Relaxed structures from a DFT study of these cases:
- an O vacancy near the interface of amorphous HfO2 on amorphous InGaZn4O7
- an O vacancy with added 2 F near the interface of amorphous HfO2 on amorphous InGaZn4O7

They can include metastable forms and reference structures, such as a clean host or a free molecule. Learned potentials proposed many of the starting structures, and made any amorphous part.

A periodic cell (F2Ga11Hf40In11O156Zn44), relaxed in r2SCAN:
264
Lattice="11 0 0 0 11 0 0 0 26.5684" pbc="T T T"
O 4.378 8.604 0.128
O 10.946 7.107 0.551
O 2.943 6.465 0.652
In 1.478 2.502 0.849
O 6.764 8.962 0.915
O 9.712 9.487 0.881
Zn 7.335 7.103 1.115
Zn 0.151 10.776 1.056
O 6.171 5.543 1.322
Zn 5.899 1.785 1.43
Zn 2.854 8.358 1.443
O 1.284 4.467 1.471
O 1.851 9.952 1.506
O 5.163 10.97 1.529
In 7.985 10.504 1.586
O 10.862 1.566 2.028
Zn 4.42 6.017 1.964
Zn 3.32 0.047 2.161
Zn 10.171 7.923 2.178
O 7.801 1.434 2.319
O 2.63 1.853 2.48
Zn 5.534 9.136 2.509
O 5.413 3.229 2.595
O 8.906 4.12 2.675
Zn 6.931 4.363 2.696
Ga 9.302 2.355 2.775
O 8.427 7.251 2.781
O 4.232 7.799 2.872
Zn 1.472 5.172 3.214
O 3.453 5.417 3.608
O 7.046 9.95 3.58
Zn 0.988 1.838 3.719
In 3.741 3.211 3.739
O 0.122 6.512 3.652
O 10.26 9.175 3.912
O 3.993 10.582 4.018
In 9.055 5.707 4.117
Zn 5.794 0.238 4.379
O 1.723 3.525 4.442
Zn 8.214 8.684 4.441
O 9.965 1.879 4.518
O 7.102 4.883 4.622
Ga 3.622 7.045 4.602
O 2.195 8.357 4.575
Zn 10.146 10.94 4.722
Ga 0.408 7.961 4.769
O 5.037 2.061 5.035
O 1.27 0.297 5.097
Ga 2.741 10.033 5.175
Zn 6.376 3.363 5.467
O 8.288 7.202 5.667
O 5.057 7.384 5.708
Zn 1.061 4.694 5.916
O 10.063 4.964 5.86
Zn 9.573 3.072 6.104
Zn 6.54 6.148 6.089
O 8.91 10.399 6.115
O 2.391 6.103 6.257
O 6.016 10.844 6.382
Ga 1.19 1.354 6.646
O 0.105 7.95 6.581
O 7.778 2.424 6.73
Zn 5.37 8.983 6.749
Zn 4.688 1.305 6.77
Ga 7.697 0.505 6.936
O 0.472 3.001 6.931
O 5.365 4.509 6.869
O 3.289 9.488 6.894
In 9.482 6.583 7.318
O 2.866 1.133 7.389
Zn 10.207 9.576 7.383
Zn 3.732 5.324 7.461
Zn 2.019 7.691 7.544
O 0.119 0.306 7.726
O 7.646 5.539 7.959
O 6.361 8.358 8.349
In 6.602 3.663 8.407
O 5.245 2.027 8.504
Ga 2.672 10.474 8.476
O 7.713 0.274 8.749
Zn 0.674 3.894 8.719
O 10.703 5.573 8.72
O 3.533 6.928 8.819
O 9.42 8.395 8.768
O 2.631 4.175 8.876
O 1.48 9.092 8.872
Zn 3.338 2.383 9.196
Ga 0.25 0.949 9.461
Zn 4.661 8.386 9.48
Zn 5.782 0.545 9.608
In 6.749 6.489 9.585
O 4.214 10.279 9.592
O 2.061 0.815 9.818
O 10.703 2.629 9.836
In 7.734 9.356 9.823
O 5.379 4.914 10.014
In 10.954 8.955 10.335
Zn 8.296 1.362 10.436
O 7.387 3.123 10.385
In 3.336 5.544 10.425
Ga 10.277 5.919 10.443
O 10.105 10.902 10.394
O 8.44 6.134 10.86
O 6.119 8.036 10.867
O 4.069 2.153 11.043
O 6.932 0 11.101
O 0.55 7.099 11.093
Zn 5.603 3.373 11.357
In 3.349 0.06 11.523
O 8.98 8.873 11.525
Zn 8.414 4.285 11.621
Zn 10.773 2.663 11.802
O 10.435 4.595 11.764
O 1.584 9.897 11.906
O 3.756 6.992 11.989
O 2.316 4.678 12.07
Zn 2.184 8.108 12.094
O 9.098 1.619 12.301
Zn 9.44 10.647 12.277
Zn 2.749 2.731 12.401
Zn 8.316 7.377 12.549
Ga 5.204 8.004 12.588
O 4.725 9.793 12.561
Zn 0.668 5.716 12.86
O 1.046 1.893 13.002
Zn 6.402 10.799 12.953
O 5.114 4.037 13.134
O 6.559 7.035 13.429
O 3.699 0.978 13.467
O 8.069 4.116 13.503
Zn 3.498 5.146 13.623
O 1.475 7.322 13.692
Zn 1.048 10.949 13.712
O 6.513 1.636 13.751
O 9.614 6.625 13.837
Ga 8.26 2.285 13.863
O 10.238 9.986 13.899
Zn 6.437 5.099 13.995
Zn 10.762 8.135 14.325
O 7.176 9.579 14.282
O 2.957 3.26 14.401
F 10.2 3.373 14.476
Zn 4.096 10.31 14.607
Hf 4.805 2.258 14.669
O 4.54 8.275 14.682
F 0.599 5.046 14.926
O 2.178 9.847 14.928
Hf 1.137 2.816 15.026
O 9.114 1.343 15.191
Hf 9.307 5.205 15.279
O 3.204 5.85 15.409
Hf 2.598 7.78 15.378
Hf 8.744 10.277 15.409
Hf 6.539 7.835 15.543
O 7.338 5.885 15.596
O 0.944 1.016 15.672
O 4.781 0.723 16.026
O 5.138 3.815 15.993
O 0.666 7.899 16.123
O 8.472 8.298 16.146
O 8.184 3.709 16.186
O 10.29 9.96 16.644
O 7.541 0.326 16.68
O 1.873 3.387 16.837
Hf 1.321 10.304 16.88
O 9.791 5.973 17.046
O 5.399 6.549 16.999
O 5.857 9.086 17.019
Hf 3.431 4.711 17.088
Hf 8.715 2.02 17.198
O 2.927 8.796 17.159
Hf 6.629 4.689 17.35
Hf 10.163 7.961 17.476
Hf 5.815 0.057 17.695
O 10.242 3.483 18.003
O 1.952 0.713 18.109
Hf 4.475 7.924 18.178
O 10.123 0.998 18.316
O 7.23 2.811 18.304
O 2.984 6.245 18.334
Hf 0.898 2.312 18.516
O 4.889 4.256 18.472
O 0.472 9.275 18.624
O 7.696 5.795 18.713
O 8.809 8.638 18.938
O 4.697 9.868 18.998
O 7.412 0.236 19.111
Hf 9.575 5.093 19.148
O 5.07 1.493 19.227
O 0.183 6.684 19.191
O 2.276 3.798 19.273
Hf 9.291 10.602 19.591
O 5.623 7.401 19.828
Hf 4.169 3.245 20.078
Hf 1.791 5.662 20.09
Hf 7.181 1.984 20.329
O 8.639 3.608 20.348
Hf 7.657 7.673 20.288
Hf 1.099 8.85 20.425
O 0.59 2.001 20.512
O 2.388 10.365 20.611
Hf 4.355 10.987 20.586
O 2.697 7.562 20.653
O 10.911 4.656 20.754
O 8.946 1.112 20.88
O 8.942 6.371 20.939
O 10.839 10.36 21.043
O 5.879 3.426 21.109
O 3.328 1.699 21.195
O 3.555 5.007 21.204
O 8.319 9.501 21.301
O 6.131 0.538 21.489
Hf 9.974 2.742 21.577
Hf 4.675 7.346 21.668
Hf 1.569 0.785 21.862
O 4.705 9.422 21.884
O 10.938 7.958 22.037
O 6.694 7.953 22.16
O 1.376 5.902 22.319
Hf 10.182 5.887 22.473
O 7.842 2.544 22.677
O 5.72 5.868 22.663
Hf 6.589 10.008 22.712
O 1.691 3.186 22.924
Hf 9.886 9.863 22.858
O 10.817 1.143 22.97
Hf 6.506 4.054 22.985
O 1.555 9.709 22.995
Hf 2.905 4.627 23.135
O 10.275 3.933 23.219
O 3.557 7.295 23.364
Hf 1.525 7.685 23.446
O 8.252 5.473 23.455
O 4.589 3.46 23.633
O 8.27 10.876 23.564
O 2.384 0.958 23.787
O 8.829 8.252 23.78
Hf 7.092 7.066 24.103
O 5.703 0.596 24.267
Hf 0.491 2.469 24.508
O 10.947 6.718 24.475
O 6.053 8.89 24.506
Hf 7.735 1.492 24.658
O 2.439 5.662 24.843
O 10.745 9.688 24.764
Hf 4.048 1.865 24.87
Zn 9.099 4.143 24.909
O 7.145 3.559 24.985
Hf 1.815 10.418 25
O 9.515 2.092 25.134
O 5.583 6.109 25.267
O 2.123 8.403 25.272
Hf 3.891 7.15 25.466
O 2.359 2.918 25.566
Hf 9.838 8.09 25.645
O 10.947 4.113 25.745
O 3.635 0.015 25.793
O 8.176 6.994 25.916
O 0.804 0.876 26.055
Hf 5.542 10.177 26.07
O 7.27 0.388 26.33
Zn 5.883 4.393 26.281
O 5.062 2.608 26.408
Hf 1.079 5.633 26.401

A periodic cell (F2Ga11Hf40In11O156Zn44), relaxed in r2SCAN:
264
Lattice="11 0 0 0 11 0 0 0 26.5684" pbc="T T T"
O 4.375 8.597 0.147
O 10.948 7.109 0.56
O 2.938 6.466 0.665
In 1.484 2.508 0.836
O 6.76 8.953 0.927
O 9.71 9.486 0.885
Zn 7.333 7.097 1.116
Zn 0.148 10.778 1.053
O 6.171 5.536 1.323
Zn 5.908 1.77 1.426
O 1.295 4.465 1.474
Zn 2.849 8.351 1.463
O 1.846 9.945 1.5
O 5.162 10.961 1.536
In 7.981 10.494 1.594
O 10.867 1.567 2.018
Zn 4.424 6.012 1.968
Zn 3.317 0.041 2.149
Zn 10.172 7.926 2.181
O 7.807 1.426 2.319
O 2.636 1.849 2.462
Zn 5.526 9.13 2.518
O 5.423 3.212 2.593
O 8.908 4.115 2.656
Zn 6.933 4.351 2.689
Ga 9.307 2.351 2.762
O 8.429 7.248 2.779
O 4.231 7.787 2.884
Zn 1.484 5.166 3.215
O 3.464 5.396 3.601
O 0.126 6.502 3.65
O 7.042 9.945 3.585
Zn 0.994 1.829 3.701
In 3.748 3.195 3.73
O 10.26 9.165 3.912
O 3.99 10.576 4.009
In 9.058 5.697 4.099
Zn 5.786 0.22 4.394
O 1.73 3.506 4.431
Zn 8.209 8.676 4.434
O 9.963 1.872 4.505
O 7.108 4.872 4.615
Ga 3.611 7.023 4.61
O 2.195 8.353 4.564
Zn 10.146 10.937 4.704
Ga 0.414 7.952 4.765
O 5.041 2.049 5.035
O 1.274 0.291 5.075
Ga 2.741 10.026 5.165
Zn 6.384 3.35 5.46
O 8.284 7.194 5.654
O 5.046 7.366 5.719
O 10.057 4.946 5.84
Zn 1.055 4.676 5.893
Zn 9.569 3.054 6.091
Zn 6.536 6.139 6.073
O 8.9 10.399 6.095
O 2.384 6.091 6.199
O 5.998 10.824 6.399
Ga 1.205 1.339 6.626
O 0.114 7.948 6.578
O 7.775 2.413 6.728
Zn 4.695 1.311 6.776
Zn 5.324 8.95 6.812
Ga 7.681 0.495 6.921
O 0.47 2.979 6.909
O 5.37 4.485 6.862
O 3.272 9.482 6.891
In 9.479 6.568 7.285
Zn 10.183 9.565 7.348
O 2.874 1.125 7.383
Zn 3.743 5.335 7.403
Zn 2.033 7.692 7.527
O 0.153 0.261 7.699
O 7.644 5.537 7.957
In 6.599 3.669 8.417
O 6.299 8.354 8.407
O 5.247 2.026 8.522
Ga 2.685 10.468 8.482
O 7.714 0.263 8.733
Zn 0.669 3.883 8.688
O 10.721 5.578 8.666
O 3.55 6.904 8.71
O 9.4 8.38 8.739
O 2.62 4.169 8.867
O 1.519 9.073 8.907
Zn 3.338 2.388 9.198
Ga 0.263 0.927 9.424
Zn 5.784 0.514 9.585
In 6.753 6.512 9.578
O 4.212 10.268 9.623
Zn 4.594 8.336 9.663
O 2.069 0.827 9.81
O 10.673 2.6 9.765
In 7.731 9.354 9.832
O 5.394 4.931 10.032
In 10.929 8.94 10.277
Zn 8.295 1.357 10.387
O 7.389 3.133 10.405
In 3.352 5.575 10.355
Ga 10.266 5.938 10.374
O 10.112 10.888 10.354
O 8.452 6.119 10.848
O 6.265 8.061 10.93
O 0.556 7.095 11.047
O 6.939 0.006 11.087
O 4.052 2.191 11.065
Zn 5.595 3.388 11.372
In 3.37 0.087 11.534
O 3.781 7.363 11.525
O 9.03 8.864 11.507
Zn 8.478 4.277 11.598
O 10.503 4.589 11.641
Zn 10.767 2.655 11.716
O 1.573 9.992 11.944
O 2.517 4.766 12.109
Zn 2.142 8.188 12.061
O 9.11 1.593 12.228
Zn 9.511 10.634 12.258
Zn 2.728 2.752 12.414
Zn 8.32 7.387 12.529
Ga 5.21 8.022 12.585
O 4.753 9.829 12.605
Zn 0.8 5.702 12.679
Zn 6.449 10.777 12.94
O 0.986 1.976 12.999
O 5.211 4.036 13.204
O 6.563 7.01 13.406
O 3.658 0.989 13.488
O 8.298 4.058 13.532
O 1.53 7.278 13.633
O 6.49 1.627 13.707
Zn 1.061 10.896 13.726
Ga 8.232 2.208 13.772
Zn 3.563 5.023 13.801
O 9.544 6.626 13.891
O 10.246 9.929 13.89
Zn 6.581 5.087 13.962
Zn 10.774 8.065 14.294
O 7.198 9.572 14.297
O 2.965 3.226 14.419
F 0.347 4.67 14.366
O 4.538 8.161 14.602
Zn 4.098 10.288 14.581
Hf 4.807 2.24 14.7
O 2.216 9.767 14.922
Hf 1.134 2.714 15.025
O 9.162 1.326 15.053
Hf 9.273 5.183 15.318
Hf 2.593 7.73 15.37
Hf 8.786 10.266 15.415
O 3.084 5.772 15.503
Hf 6.555 7.84 15.525
O 1.004 0.89 15.585
O 7.333 5.902 15.598
F 10.319 3.301 15.866
O 4.817 0.681 16.006
O 7.987 3.716 16.149
O 5.041 3.775 16.073
O 0.661 7.766 16.084
O 8.472 8.302 16.18
O 10.354 9.899 16.607
O 7.626 0.392 16.688
O 1.835 3.334 16.841
Hf 1.373 10.272 16.893
O 5.395 6.554 16.991
O 5.863 9.095 16.988
Hf 8.784 2.111 17.125
O 9.789 5.928 17.074
O 2.937 8.754 17.143
Hf 3.372 4.657 17.2
Hf 6.587 4.705 17.378
Hf 10.182 7.933 17.474
Hf 5.862 0.054 17.695
O 1.941 0.715 18.096
O 10.139 0.974 18.242
Hf 4.486 7.915 18.175
O 7.305 2.795 18.335
O 10.18 3.475 18.302
O 2.998 6.257 18.408
O 4.896 4.262 18.536
Hf 0.876 2.312 18.556
O 0.529 9.228 18.593
O 7.662 5.814 18.734
O 8.853 8.635 18.951
O 4.687 9.878 18.962
O 7.381 0.168 19.141
O 5.08 1.499 19.22
O 2.289 3.82 19.244
O 0.181 6.68 19.233
Hf 9.525 5.124 19.252
Hf 9.284 10.622 19.566
O 5.619 7.431 19.841
Hf 4.167 3.236 20.123
Hf 1.78 5.666 20.142
Hf 7.173 1.991 20.318
Hf 7.655 7.716 20.308
Hf 1.086 8.84 20.427
O 0.596 2.006 20.536
O 8.549 3.697 20.511
O 2.381 10.355 20.606
Hf 4.351 10.976 20.568
O 2.668 7.553 20.731
O 8.96 1.162 20.816
O 10.889 4.671 20.831
O 8.926 6.419 20.99
O 10.824 10.352 21.026
O 5.867 3.396 21.145
O 3.322 1.68 21.193
O 3.541 4.978 21.24
O 8.316 9.525 21.306
O 6.118 0.542 21.486
Hf 9.963 2.769 21.598
Hf 4.682 7.344 21.687
Hf 1.563 0.77 21.876
O 4.695 9.426 21.88
O 10.944 7.946 22.049
O 6.689 7.976 22.179
O 1.38 5.882 22.361
Hf 10.166 5.897 22.529
O 7.841 2.498 22.728
O 5.749 5.865 22.655
Hf 6.57 10.033 22.727
O 1.679 3.156 22.917
Hf 9.889 9.845 22.859
O 10.804 1.132 22.973
Hf 6.534 4.043 22.998
O 1.535 9.71 22.995
Hf 2.894 4.593 23.17
O 10.27 3.921 23.267
O 3.579 7.299 23.386
Hf 1.546 7.68 23.441
O 8.254 5.456 23.489
O 4.603 3.456 23.645
O 8.273 10.848 23.586
O 2.394 0.939 23.787
O 8.856 8.213 23.769
Hf 7.091 7.066 24.105
O 5.707 0.577 24.265
Hf 0.481 2.458 24.514
O 10.966 6.713 24.494
O 6.053 8.882 24.522
Hf 7.747 1.478 24.671
O 10.741 9.689 24.775
Hf 4.056 1.852 24.87
O 2.452 5.656 24.862
O 7.153 3.548 25.01
Zn 9.1 4.125 24.957
Hf 1.815 10.411 25.006
O 9.521 2.071 25.171
O 5.588 6.101 25.269
O 2.128 8.399 25.27
O 2.365 2.918 25.542
Hf 3.898 7.145 25.481
Hf 9.845 8.087 25.652
O 3.637 0.007 25.8
O 10.956 4.099 25.773
O 8.176 7.004 25.921
O 0.815 0.875 26.058
Hf 5.54 10.165 26.084
O 7.257 0.38 26.345
Zn 5.878 4.383 26.285
O 5.056 2.596 26.411
Hf 1.083 5.636 26.409

A periodic cell (F2Ga11Hf40In11O156Zn44), relaxed in r2SCAN:
264
Lattice="11 0 0 0 11 0 0 0 26.5684" pbc="T T T"
O 4.414 8.648 0.154
O 10.968 7.155 0.585
O 2.971 6.519 0.66
In 1.446 2.57 0.846
O 6.8 9.009 0.904
O 9.727 9.536 0.874
Zn 7.341 7.14 1.111
Zn 0.184 10.809 1.052
O 6.18 5.577 1.307
Zn 5.898 1.829 1.411
Zn 2.861 8.399 1.427
O 5.169 0.013 1.529
O 1.351 4.529 1.502
O 1.86 9.983 1.563
In 8.002 10.556 1.579
O 10.854 1.603 2.024
Zn 4.423 6.029 1.955
Zn 3.329 0.094 2.167
Zn 10.177 7.962 2.19
O 7.789 1.476 2.319
O 2.618 1.89 2.471
Zn 5.551 9.175 2.474
O 5.391 3.272 2.572
O 8.9 4.149 2.665
Zn 6.923 4.388 2.682
Ga 9.297 2.384 2.773
O 8.428 7.281 2.782
O 4.269 7.828 2.861
Zn 1.481 5.206 3.251
O 3.465 5.451 3.625
O 7.059 9.981 3.573
Zn 0.987 1.859 3.71
In 3.731 3.236 3.731
O 0.109 6.516 3.672
O 10.266 9.184 3.915
O 3.995 10.595 4.018
In 9.044 5.724 4.111
Zn 5.795 0.253 4.367
Zn 8.204 8.692 4.429
O 9.951 1.888 4.511
O 1.722 3.538 4.457
O 7.089 4.894 4.615
Ga 3.665 7.099 4.554
O 2.201 8.354 4.58
Zn 10.139 10.952 4.711
Ga 0.411 7.965 4.775
O 5.028 2.07 5.019
O 1.269 0.309 5.081
Ga 2.735 10.043 5.162
Zn 6.363 3.373 5.455
O 8.265 7.213 5.663
O 5.046 7.393 5.726
Zn 1.024 4.684 5.931
O 10.029 4.959 5.858
Zn 9.545 3.069 6.097
Zn 6.524 6.149 6.086
O 8.905 10.414 6.11
O 2.328 6.078 6.313
O 6.005 10.854 6.38
Ga 1.181 1.351 6.635
O 0.079 7.947 6.576
Zn 4.662 1.312 6.75
O 7.755 2.428 6.73
Zn 5.358 9 6.75
Ga 7.683 0.512 6.925
O 0.431 2.979 6.925
O 5.346 4.502 6.863
O 3.285 9.509 6.881
In 9.459 6.575 7.304
O 2.849 1.146 7.403
Zn 3.7 5.289 7.446
Zn 10.178 9.559 7.371
Zn 1.983 7.638 7.553
O 0.157 0.249 7.712
O 7.62 5.53 7.957
In 6.574 3.652 8.403
O 6.348 8.359 8.352
O 5.231 2.011 8.495
Ga 2.64 10.45 8.456
O 7.717 0.264 8.738
Zn 0.645 3.876 8.71
O 10.674 5.558 8.709
O 3.527 6.894 8.83
O 9.412 8.364 8.763
O 2.6 4.138 8.865
O 1.493 9.034 8.873
Zn 3.31 2.349 9.191
Ga 0.231 0.906 9.442
Zn 4.631 8.365 9.461
Zn 5.747 0.511 9.57
In 6.704 6.46 9.578
O 4.188 10.251 9.577
O 2.033 0.757 9.831
O 10.664 2.582 9.786
In 7.723 9.328 9.805
O 5.34 4.879 10.007
In 10.971 8.902 10.328
Zn 8.223 1.348 10.392
O 7.346 3.122 10.399
In 3.301 5.508 10.412
Ga 10.207 5.903 10.417
O 10.119 10.83 10.375
O 8.384 6.115 10.868
O 6.051 7.977 10.863
O 4.029 2.106 11.038
O 0.501 7.044 11.119
O 6.871 10.95 11.065
Zn 5.546 3.338 11.349
O 8.937 8.843 11.512
In 3.336 10.981 11.504
Zn 10.722 2.627 11.74
Zn 8.36 4.28 11.652
O 10.366 4.546 11.704
O 1.571 9.784 11.904
O 2.258 4.605 12.012
O 3.704 6.872 12.078
O 9.039 1.57 12.213
Zn 2.139 8.006 12.241
Zn 9.437 10.614 12.233
Zn 2.656 2.66 12.352
Zn 8.277 7.371 12.562
Ga 5.176 7.897 12.579
O 4.67 9.678 12.571
Zn 0.629 5.616 12.771
Zn 6.335 10.723 12.909
O 0.935 1.855 12.976
O 5.111 4 13.138
O 3.636 0.868 13.444
O 6.536 6.96 13.437
O 8.158 4.059 13.58
Zn 3.448 5.086 13.59
O 6.435 1.585 13.68
Zn 1.079 10.802 13.651
Ga 8.171 2.208 13.757
O 1.405 7.099 13.794
O 9.567 6.619 13.856
O 10.21 9.911 13.864
Zn 6.434 5.024 14.022
O 7.11 9.525 14.248
O 2.904 3.171 14.299
Zn 10.759 8.08 14.33
F 10.96 4.317 14.549
Hf 4.731 2.205 14.643
Zn 4.055 10.217 14.591
O 4.501 8.151 14.732
O 2.2 9.61 14.848
O 9.193 1.381 15.019
Hf 1.117 2.59 15.04
Hf 8.711 10.253 15.3
Hf 9.206 5.314 15.383
O 3.106 5.698 15.407
O 1.056 0.733 15.465
Hf 2.579 7.655 15.489
O 7.264 5.867 15.642
Hf 6.437 7.814 15.566
O 4.72 0.662 15.998
O 5.173 3.733 15.985
O 8.46 8.313 16.092
O 0.609 8.015 16.174
O 8.305 3.735 16.282
O 7.445 0.392 16.441
F 10.667 2.819 16.623
O 2.099 3.17 16.711
O 10.158 10.117 16.701
Hf 1.302 10.244 16.869
O 5.327 6.56 17.018
O 5.845 9.078 17.028
Hf 8.663 1.898 17.091
Hf 3.508 4.571 17.096
O 9.812 6.065 17.098
O 2.881 8.769 17.221
Hf 6.679 4.683 17.438
Hf 10.047 8.078 17.477
Hf 5.805 0.059 17.657
O 1.866 0.707 18.029
O 2.9 6.177 18.217
O 7.248 2.796 18.253
Hf 4.418 7.894 18.259
O 10.063 1.304 18.42
Hf 0.936 2.419 18.464
O 4.996 4.299 18.517
O 0.294 4.406 18.646
O 7.715 5.824 18.729
O 0.314 9.432 18.669
O 7.541 0.295 18.928
O 8.737 8.707 18.925
O 4.709 9.878 18.968
O 2.567 3.658 19.097
O 5.105 1.48 19.188
Hf 9.615 5.257 19.368
O 0.251 6.953 19.433
Hf 9.415 10.652 19.571
O 5.667 7.45 19.841
Hf 1.755 5.524 19.85
Hf 4.264 3.223 20.114
O 8.784 3.567 20.183
Hf 7.268 1.982 20.257
Hf 7.652 7.775 20.339
O 2.846 7.596 20.438
Hf 1.094 8.738 20.389
O 0.648 2.081 20.517
O 2.397 10.355 20.548
Hf 4.352 10.986 20.556
O 8.995 1.116 20.888
O 10.829 4.756 21.041
O 8.952 6.474 20.996
O 6.025 3.464 21.073
O 3.467 4.956 21.119
O 10.907 10.363 21.058
O 3.378 1.691 21.219
O 8.366 9.557 21.285
O 6.195 0.545 21.397
Hf 10.009 2.788 21.638
Hf 4.656 7.435 21.657
Hf 1.585 0.766 21.809
O 4.705 9.492 21.903
O 10.947 8.038 22.118
O 6.695 8.04 22.19
O 1.425 6.04 22.367
O 5.688 5.904 22.59
Hf 10.205 5.952 22.584
O 7.939 2.623 22.657
Hf 6.579 10.103 22.736
Hf 9.899 9.903 22.844
O 10.846 1.182 22.952
O 1.705 3.306 22.962
Hf 6.55 4.119 22.961
O 1.683 9.752 23.007
Hf 2.922 4.741 23.092
O 10.282 3.958 23.35
O 8.227 5.524 23.426
O 3.568 7.37 23.366
Hf 1.524 7.757 23.519
O 4.626 3.515 23.596
O 8.287 10.91 23.575
O 2.356 1.05 23.778
O 8.851 8.282 23.799
Hf 7.109 7.12 24.102
O 5.74 0.626 24.207
Hf 0.552 2.501 24.502
O 6.043 8.925 24.524
O 10.968 6.732 24.561
Hf 7.774 1.538 24.661
O 10.81 9.676 24.727
Hf 4.058 1.94 24.83
O 2.481 5.72 24.868
O 7.203 3.604 24.979
Zn 9.147 4.122 24.997
Hf 1.861 10.475 24.988
O 9.557 2.075 25.163
O 5.606 6.137 25.237
O 2.168 8.464 25.332
Hf 3.928 7.206 25.465
O 2.408 2.943 25.594
Hf 9.85 8.135 25.674
O 3.679 0.065 25.751
O 0.007 4.097 25.845
O 8.192 7.026 25.92
O 0.84 0.898 26.066
Hf 5.56 10.224 26.064
O 7.276 0.44 26.324
Zn 5.911 4.432 26.254
O 5.117 2.637 26.361
Hf 1.114 5.685 26.419
